Relaxed structures: P63/mmc Tb(10-10) on P63/m Si3N4(10-10)

2 cells of Tb(10-10) on 2 of Si3N4(10-10), with [0001] along [0001]; the film is strained by +4.5% and +3.1% in the plane and −2.6% along its normal. The learned potential PET-MAD placed the film on the substrate, for up to three pairs of terminations. DFT then relaxed up to 6 Å on each side of the interface, with the rest of the substrate held and the rest of the film rigid, and the same atoms of each slab alone.

The interface (N48Si36Tb16), relaxed in r2SCAN+rVV10:
100
Lattice="5.8054 0 0 0 7.5971 0 0 0 43.2" pbc="T T F"
N 2.179 3.792 6.803
N 5.082 3.792 6.803
N 2.175 6.566 6.922
N 5.078 6.566 6.922
Si 0.724 7.366 6.983
Si 3.627 7.366 6.983
N 0.725 1.39 7.105
N 3.628 1.39 7.105
Si 2.177 2.332 7.51
Si 5.08 2.332 7.51
Si 2.178 5.009 7.877
Si 5.08 5.009 7.877
N 0.726 5.274 8.832
N 3.629 5.274 8.832
N 2.177 2.349 9.266
N 5.08 2.349 9.266
Si 0.726 2.409 10.209
Si 3.629 2.409 10.209
Si 0.724 5.399 10.569
Si 3.627 5.399 10.569
N 2.175 6.233 11.011
N 5.078 6.233 11.011
N 0.725 1.015 11.227
N 3.628 1.015 11.227
N 0.725 3.803 11.233
N 3.628 3.803 11.233
Si 2.177 0.215 11.72
Si 5.08 0.215 11.72
Si 0.726 3.583 12.955
Si 3.628 3.583 12.955
N 2.177 0 13.434
N 5.08 0 13.434
N 2.177 2.776 13.455
N 5.08 2.776 13.455
N 0.726 5.169 13.656
N 3.628 5.169 13.656
Si 2.177 6.005 14.105
Si 5.08 6.005 14.105
Si 2.177 1.377 14.478
Si 5.08 1.377 14.478
N 0.726 1.406 15.426
N 3.628 1.406 15.426
N 2.177 6.191 15.828
N 5.08 6.191 15.828
Si 0.726 6.22 16.777
Si 3.628 6.22 16.777
Si 0.726 1.592 17.149
Si 3.628 1.592 17.149
N 2.177 2.428 17.599
N 5.08 2.428 17.599
N 0.726 0 17.82
N 3.628 0 17.82
N 0.726 4.821 17.8
N 3.628 4.821 17.8
Si 2.177 4.014 18.299
Si 5.08 4.014 18.299
Si 0.726 7.382 19.535
Si 3.628 7.382 19.535
N 2.178 3.809 20.019
N 5.079 3.809 20.019
N 2.178 6.579 20.051
N 5.079 6.579 20.051
N 0.726 1.383 20.174
N 3.628 1.382 20.201
Si 2.169 2.201 20.655
Si 5.088 2.201 20.655
Si 2.184 5.18 21.077
Si 5.073 5.18 21.077
N 0.726 5.218 22.029
N 3.629 5.206 22.051
N 2.15 2.312 22.372
N 5.106 2.312 22.372
Si 3.628 2.314 23.26
Si 0.726 2.342 23.384
Si 3.628 5.145 23.808
Si 0.726 5.183 23.756
N 3.628 0.863 24.239
N 0.725 0.846 24.32
N 3.629 3.568 24.391
N 2.18 5.98 24.361
N 5.077 5.98 24.36
N 0.726 3.642 24.474
Si 2.183 0.061 24.903
Si 5.072 0.061 24.904
Tb 3.626 2.399 26.279
Tb 0.722 4.455 26.65
Tb 3.624 6.474 27.274
Tb 0.724 0.826 27.399
Tb 3.631 4.146 29.346
Tb 3.63 0.873 29.646
Tb 0.727 6.321 30.055
Tb 0.729 2.618 30.242
Tb 3.63 2.554 32.374
Tb 3.63 6.353 32.374
Tb 0.729 0.656 33.342
Tb 0.729 4.454 33.342
Tb 3.63 0.648 35.334
Tb 3.63 4.446 35.334
Tb 0.725 2.551 36.287
Tb 0.725 6.349 36.287

The strained slab of P63/mmc Tb(10-10) alone (Tb16), relaxed in r2SCAN+rVV10:
16
Lattice="5.8054 0 0 0 7.5971 0 0 0 23.04" pbc="T T F"
Tb 3.645 2.11 6.57
Tb 3.645 5.906 6.57
Tb 0.744 0.208 7.526
Tb 0.743 4.007 7.526
Tb 3.649 0.209 9.482
Tb 3.647 4.008 9.482
Tb 0.746 2.108 10.456
Tb 0.746 5.908 10.456
Tb 3.649 2.11 12.612
Tb 3.649 5.908 12.612
Tb 0.748 0.211 13.579
Tb 0.748 4.01 13.579
Tb 3.649 0.203 15.571
Tb 3.649 4.002 15.571
Tb 0.744 2.106 16.524
Tb 0.744 5.905 16.524
